Relaxed surfaces of CsScTe2 (I4/mcm)

Miller indices refer to the conventional cell with roughly a = 9.2 Å, c = 7.5 Å. A slab's termination, or an adsorbate's site, needn't be the most stable one. Unless it was free, the lattice is the bulk crystal's, which may come from another functional.

A (110) slab (4 Cs, 4 Sc and 8 Te atoms), relaxed in r2SCAN+rVV10:
16
Lattice="7.523 0 0 3.7615 6.4934 0 0 0 29.3668" pbc="T T F"
Cs 1.881 0 8.42
Te 7.523 3.247 9.284
Te 3.718 1.185 11.443
Sc 5.657 3.193 11.4
Sc 9.389 3.301 11.4
Te 3.805 5.309 11.443
Te 7.523 3.247 13.492
Cs 1.881 0 14.679
Cs 5.642 0 14.688
Te 3.762 3.247 15.875
Te 7.48 1.185 17.924
Te 7.566 5.309 17.924
Sc 1.895 3.193 17.967
Sc 5.628 3.301 17.967
Te 3.762 3.247 20.083
Cs 5.642 0 20.947

A (101) slab (6 Cs, 6 Sc and 12 Te atoms), relaxed in r2SCAN+rVV10 with the first 8 atoms held:
24
Lattice="7.5042 0 0 1.8855 7.2635 0 0 0 31.9695" pbc="T T F"
Te 2.809 4.038 14.01
Sc 1.867 1.444 14.53
Cs 6.561 5.076 14.53
Te 6.624 1.183 15.05
Te 2.728 0.246 16.919
Cs 4.676 3.617 17.44
Sc 9.371 7.249 17.44
Te 8.428 4.655 17.96
Cs 7.889 1.745 8.106
Te 4.148 0.902 8.78
Te 2.674 4.728 9.257
Sc 5.035 5.915 10.003
Te 6.326 3.658 11.047
Sc 3.627 2.831 11.185
Cs 8.477 6.9 11.695
Te 2.748 0.249 12.25
Te 6.604 1.18 19.72
Cs 2.76 1.793 20.274
Sc 7.61 5.862 20.784
Te 4.912 5.035 20.923
Sc 6.203 2.778 21.967
Te 1.059 3.965 22.712
Te 5.204 0.527 23.189
Cs 3.349 6.947 23.864

A (100) slab (6 Cs, 6 Sc and 12 Te atoms), relaxed in r2SCAN+rVV10:
24
Lattice="7.523 0 0 0 9.183 0 0 0 28.5124" pbc="T T F"
Te 0 1.538 8.252
Te 3.762 7.645 8.252
Sc 1.881 0 9.628
Sc 5.642 0 9.628
Cs 1.881 4.592 9.711
Cs 5.642 4.592 9.711
Te 3.762 1.504 11.099
Te 0 7.679 11.099
Te 0 3.116 12.786
Te 3.762 6.067 12.786
Cs 1.881 0 14.256
Cs 5.642 0 14.256
Sc 1.881 4.592 14.256
Sc 5.642 4.592 14.256
Te 3.762 3.116 15.727
Te 0 6.067 15.727
Te 0 1.504 17.414
Te 3.762 7.679 17.414
Cs 1.881 4.592 18.802
Cs 5.642 4.592 18.802
Sc 1.881 0 18.884
Sc 5.642 0 18.884
Te 3.762 1.538 20.261
Te 0 7.645 20.261
